Relaxed structures: MgSi

In MgSi, every Mg atom was replaced by Zn, Cd or Ba. Each began in the structure of MgSi, and the atoms and the lattice relaxed within its symmetry.

MgSi (Pnma), relaxed in r2SCAN+SOC (our DFT code):
{"group": "Pnma", "cell": {"a": 8.065, "b": 3.606, "c": 5.193}, "sites": [["Mg", "4c", 0.1657, 0.25, 0.1106], ["Si", "4c", 0.0598, 0.25, 0.6159]]}

MgSi (Pnma), relaxed in vdW-DF-cx (SIESTA):
{"group": "Pnma", "cell": {"a": 8.057, "b": 3.614, "c": 5.28}, "sites": [["Mg", "4c", 0.1661, 0.25, 0.1096], ["Si", "4c", 0.0599, 0.25, 0.6183]]}

ZnSi (Pnma), unstable to distortion according to a learned potential, relaxed in r2SCAN (our DFT code):
{"group": "Pnma", "cell": {"a": 7.553, "b": 3.586, "c": 4.932}, "sites": [["Si", "4c", 0.0862, 0.25, 0.584], ["Zn", "4c", 0.1511, 0.25, 0.0743]]}

ZnSi (Pnma), unstable to distortion according to a learned potential, relaxed in PBEsol (our DFT code):
{"group": "Pnma", "cell": {"a": 7.339, "b": 3.506, "c": 4.994}, "sites": [["Si", "4c", 0.0894, 0.25, 0.5939], ["Zn", "4c", 0.1423, 0.25, 0.0854]]}

ZnSi (Pnma), unstable to distortion according to a learned potential, relaxed in r2SCAN+SOC (our DFT code):
{"group": "Pnma", "cell": {"a": 7.557, "b": 3.586, "c": 4.931}, "sites": [["Si", "4c", 0.0862, 0.25, 0.5838], ["Zn", "4c", 0.1512, 0.25, 0.0742]]}

ZnSi (Pnma), unstable to distortion according to a learned potential, relaxed in vdW-DF-cx (SIESTA):
{"group": "Pnma", "cell": {"a": 7.35, "b": 3.515, "c": 5.047}, "sites": [["Si", "4c", 0.0922, 0.25, 0.5947], ["Zn", "4c", 0.1383, 0.25, 0.0863]]}

CdSi (Cmcm), relaxed in PBEsol (our DFT code):
{"group": "Cmcm", "cell": {"a": 4.548, "b": 10.087, "c": 3.773}, "sites": [["Cd", "4c", 0, 0.1942, 0.25], ["Si", "4c", 0, 0.4305, 0.75]]}

CdSi (Cmcm), relaxed in r2SCAN+SOC (our DFT code):
{"group": "Cmcm", "cell": {"a": 4.609, "b": 10.217, "c": 3.802}, "sites": [["Cd", "4c", 0, 0.1882, 0.25], ["Si", "4c", 0, 0.4317, 0.75]]}

CdSi (Cmcm), relaxed in vdW-DF-cx (SIESTA):
{"group": "Cmcm", "cell": {"a": 4.59, "b": 10.056, "c": 3.786}, "sites": [["Cd", "4c", 0, 0.193, 0.25], ["Si", "4c", 0, 0.4294, 0.75]]}

BaSi (Pnma), relaxed in vdW-DF-cx (SIESTA):
{"group": "Pnma", "cell": {"a": 9.254, "b": 4.108, "c": 6.374}, "sites": [["Ba", "4c", 0.1792, 0.25, 0.0968], ["Si", "4c", 0.0254, 0.25, 0.6061]]}

ZnSi (Pnma), held on the lattice of MgSi, relaxed in r2SCAN (our DFT code):
{"group": "Pnma", "cell": {"a": 8.063, "b": 3.605, "c": 5.195}, "sites": [["Si", "4c", 0.0851, 0.25, 0.5665], ["Zn", "4c", 0.156, 0.25, 0.0462]]}

ZnSi (Pnma), held on the lattice of MgSi, relaxed in PBEsol (our DFT code):
{"group": "Pnma", "cell": {"a": 8.006, "b": 3.589, "c": 5.211}, "sites": [["Si", "4c", 0.0854, 0.25, 0.5744], ["Zn", "4c", 0.1527, 0.25, 0.0575]]}

ZnSi (Pnma), held on the lattice of MgSi, relaxed in r2SCAN+SOC (our DFT code):
{"group": "Pnma", "cell": {"a": 8.066, "b": 3.606, "c": 5.193}, "sites": [["Si", "4c", 0.0851, 0.25, 0.5663], ["Zn", "4c", 0.1562, 0.25, 0.0459]]}

ZnSi (Pnma), held on the lattice of MgSi, relaxed in vdW-DF-cx (SIESTA):
{"group": "Pnma", "cell": {"a": 8.056, "b": 3.614, "c": 5.281}, "sites": [["Si", "4c", 0.0863, 0.25, 0.5783], ["Zn", "4c", 0.1485, 0.25, 0.06]]}
